Relaxed structures: Pbcm TlF(100) on P-43m Cu3NbS4(110)

3 cells of TlF(100) on 2 of Cu3NbS4(110), with [010] along [001]; the film is strained by +1.8% and +1.7% in the plane and −1.1% along its normal. The learned potential PET-MAD placed the film on the substrate, for up to three pairs of terminations. DFT then relaxed up to 6 Å on each side of the interface, with the rest of the substrate held and the rest of the film rigid, and the same atoms of each slab alone.

The interface (30 Cu, 36 F, 10 Nb, 40 S and 36 Tl atoms), relaxed in r2SCAN+rVV10:
152
Lattice="5.4478 0 0 0 15.4086 0 0 0 50.4" pbc="T T F"
S 4.175 4.192 6.934
S 4.175 11.896 6.934
Cu 2.966 5.982 7.373
Cu 2.966 13.686 7.373
S 1.358 2.036 8.824
Nb 2.737 3.847 8.756
S 1.358 9.74 8.824
Nb 2.737 11.551 8.756
Cu 0.012 3.937 8.858
S 1.399 5.806 8.93
Cu 0.012 11.641 8.858
S 1.399 13.51 8.93
Cu 2.665 1.929 10.726
S 4.035 3.815 10.676
Cu 2.665 9.633 10.726
S 4.035 11.519 10.676
S 4.059 0.001 10.793
Cu 2.767 5.737 10.782
S 4.059 7.705 10.793
Cu 2.767 13.441 10.782
Cu 0 0 12.676
Nb 2.724 0 12.676
S 1.389 1.887 12.676
S 1.389 5.817 12.676
Cu 0 7.704 12.676
Nb 2.724 7.704 12.676
S 1.389 9.592 12.676
S 1.389 13.521 12.676
S 4.059 0 14.563
Cu 2.724 1.926 14.602
S 4.059 3.852 14.64
Cu 2.724 5.778 14.602
S 4.059 7.704 14.563
Cu 2.724 9.63 14.602
S 4.059 11.556 14.64
Cu 2.724 13.482 14.602
S 1.389 1.965 16.528
Cu 0 3.852 16.528
Nb 2.724 3.852 16.528
S 1.389 5.74 16.528
S 1.389 9.669 16.528
Cu 0 11.556 16.528
Nb 2.724 11.556 16.528
S 1.389 13.444 16.528
S 4.059 3.852 18.415
S 4.059 11.556 18.415
S 4.059 0 18.492
Cu 2.724 1.926 18.454
Cu 2.724 5.778 18.454
S 4.059 7.704 18.492
Cu 2.724 9.63 18.454
Cu 2.724 13.482 18.454
Cu 0 0 20.38
Nb 2.724 0 20.38
S 1.389 1.887 20.38
S 1.389 5.817 20.38
Cu 0 7.704 20.38
Nb 2.724 7.704 20.38
S 1.389 9.592 20.38
S 1.389 13.521 20.38
S 4.063 0.017 22.265
Cu 2.669 1.915 22.308
S 3.985 3.847 22.314
Cu 2.716 5.785 22.315
S 4.063 7.707 22.264
Cu 2.741 9.667 22.279
S 4.118 11.569 22.319
Cu 2.78 13.466 22.316
Cu 5.395 3.887 24.14
Cu 0.15 11.603 24.12
S 1.301 1.991 24.18
Nb 2.659 3.825 24.218
S 1.342 5.771 24.214
S 1.474 9.712 24.199
Nb 2.869 11.526 24.277
S 1.561 13.473 24.31
S 4.051 3.987 26.038
Cu 2.611 5.727 26.057
S 4.334 11.656 26.056
Cu 2.876 13.412 26.143
F 2.934 14.354 27.835
Tl 0.142 14.306 28.004
Tl 2.811 1.723 28.055
Tl 0.038 9.203 28.244
Tl 2.849 6.62 28.404
Tl 0.404 4.082 28.53
Tl 2.418 11.501 28.532
F 5.167 1.442 28.914
F 5.136 6.675 29.076
F 3.087 9.013 29.065
F 3.413 4.179 29.192
F 4.794 11.82 29.165
F 0.609 14.27 30.484
F 2.451 1.531 30.603
F 2.44 6.588 30.622
F 0.442 9.271 30.719
F 0.49 4.061 30.998
F 2.407 11.707 31.008
Tl 2.969 14.345 30.973
Tl 0.077 1.396 31.308
Tl 2.955 3.941 31.532
Tl 0.031 6.635 31.48
Tl 2.809 9.164 31.515
Tl 5.385 11.765 31.492
Tl 2.773 1.433 34.298
Tl 0.165 4.006 34.295
Tl 2.773 6.57 34.298
Tl 0.165 9.143 34.295
Tl 2.773 11.706 34.298
Tl 0.165 14.279 34.295
F 5.202 1.443 35.01
F 3.185 3.998 35.013
F 5.202 6.579 35.01
F 3.185 9.134 35.013
F 5.202 11.715 35.01
F 3.185 14.27 35.013
F 2.474 1.446 36.712
F 0.461 3.996 36.708
F 2.474 6.582 36.712
F 0.461 9.132 36.708
F 2.474 11.718 36.712
F 0.461 14.268 36.708
Tl 0.049 1.433 37.424
Tl 2.888 4.008 37.425
Tl 0.049 6.569 37.424
Tl 2.888 9.144 37.425
Tl 0.049 11.706 37.424
Tl 2.888 14.281 37.425
Tl 2.774 1.44 40.308
Tl 0.16 4.009 40.31
Tl 2.774 6.576 40.308
Tl 0.16 9.145 40.31
Tl 2.774 11.712 40.308
Tl 0.16 14.281 40.31
F 5.199 1.449 41.021
F 3.184 4.015 41.018
F 5.199 6.585 41.021
F 3.184 9.151 41.018
F 5.199 11.721 41.021
F 3.184 14.287 41.018
F 2.473 1.442 42.723
F 0.454 4.012 42.728
F 2.473 6.578 42.723
F 0.454 9.148 42.728
F 2.473 11.714 42.723
F 0.454 14.284 42.728
Tl 0.055 1.446 43.437
Tl 2.874 4.009 43.437
Tl 0.055 6.582 43.437
Tl 2.874 9.145 43.437
Tl 0.055 11.718 43.437
Tl 2.874 14.281 43.437

The strained slab of Pbcm TlF(100) alone (36 F and 36 Tl atoms), relaxed in r2SCAN+rVV10:
72
Lattice="5.4478 0 0 0 15.4086 0 0 0 28.8" pbc="T T F"
Tl 2.749 1.434 6.835
Tl 0.126 4.002 6.842
Tl 2.75 6.57 6.841
Tl 0.13 9.139 6.84
Tl 2.753 11.707 6.842
Tl 0.13 14.275 6.838
F 5.171 1.434 7.552
F 3.152 4.002 7.559
F 5.172 6.572 7.559
F 3.156 9.138 7.556
F 5.176 11.708 7.557
F 3.157 14.274 7.557
F 2.444 1.437 9.229
F 0.444 4.01 9.236
F 2.44 6.574 9.238
F 0.441 9.143 9.236
F 2.442 11.711 9.236
F 0.444 14.278 9.231
Tl 0.027 1.437 9.952
Tl 2.859 4.004 9.96
Tl 0.025 6.574 9.959
Tl 2.857 9.141 9.958
Tl 0.026 11.71 9.958
Tl 2.859 14.277 9.957
Tl 2.755 1.43 12.841
Tl 0.147 4.003 12.837
Tl 2.755 6.566 12.841
Tl 0.147 9.139 12.837
Tl 2.755 11.702 12.841
Tl 0.147 14.275 12.837
F 5.184 1.44 13.553
F 3.167 3.994 13.555
F 5.184 6.576 13.553
F 3.167 9.13 13.555
F 5.184 11.712 13.553
F 3.167 14.267 13.555
F 2.457 1.442 15.254
F 0.443 3.992 15.251
F 2.457 6.579 15.254
F 0.443 9.128 15.251
F 2.457 11.715 15.254
F 0.443 14.264 15.251
Tl 0.031 1.43 15.966
Tl 2.87 4.005 15.968
Tl 0.031 6.566 15.966
Tl 2.87 9.141 15.968
Tl 0.031 11.702 15.966
Tl 2.87 14.277 15.968
Tl 2.756 1.436 18.851
Tl 0.142 4.005 18.853
Tl 2.756 6.573 18.851
Tl 0.142 9.142 18.853
Tl 2.756 11.709 18.851
Tl 0.142 14.278 18.853
F 5.181 1.445 19.563
F 3.166 4.012 19.561
F 5.181 6.582 19.563
F 3.166 9.148 19.561
F 5.181 11.718 19.563
F 3.166 14.284 19.561
F 2.455 1.439 21.265
F 0.436 4.008 21.27
F 2.455 6.575 21.265
F 0.436 9.144 21.27
F 2.455 11.711 21.265
F 0.436 14.28 21.27
Tl 0.037 1.442 21.979
Tl 2.856 4.005 21.979
Tl 0.037 6.578 21.979
Tl 2.856 9.142 21.979
Tl 0.037 11.715 21.979
Tl 2.856 14.278 21.979
